Relaxed structures from a DFT study of a free-standing (001) film of 2 cation layers cut from polar orthorhombic (Pca21) Hf0.5Zr0.5O2; polar axis c, Hf and Zr in alternate planes, with 1 × (F⁻ added on the positive face and O replaced by F on the negative face) per 26 Å² cell

They can include metastable forms, forms that only their symmetry keeps from distorting, and reference structures, such as a clean host or a free molecule. Many lattices were held, and may come from another functional. Learned potentials proposed many of the starting structures, and made any amorphous part.

A film (2 F, 2 Hf, 7 O and 2 Zr atoms), relaxed in r2SCAN+rVV10:
13
Lattice="5.0381 0 0 -0.0016 5.2489 0 0 0 19.2" pbc="T T F"
F 1.991 0.478 7.013
O 0.574 3.275 8.047
O 4.384 0.591 8.49
Hf 1.164 5.094 8.649
Zr 3.989 2.502 8.746
O 2.245 1.403 9.629
O 2.733 3.973 9.654
O 4.69 2.074 10.621
O 0.395 4.643 10.697
Hf 3.587 0.274 10.897
Zr 1.559 2.765 11.082
O 2.474 1.442 12.144
F 2.876 4.084 12.187

A film (2 F, 2 Hf, 7 O and 2 Zr atoms), relaxed in r2SCAN+rVV10:
13
Lattice="5.0381 0 0 -0.0016 5.2489 0 0 0 19.5" pbc="T T F"
F 2.941 3.207 7.006
O 4.652 0.794 7.994
Zr 3.828 2.495 8.539
O 0.516 3.41 8.784
Hf 0.831 0.039 9.305
O 2.371 1.367 9.695
O 2.725 4.076 9.929
O 4.838 1.589 10.545
Zr 1.443 2.788 11.077
O 0.228 4.483 11.177
Hf 3.424 0.233 11.292
O 2.304 1.501 12.281
F 2.654 4.039 12.494
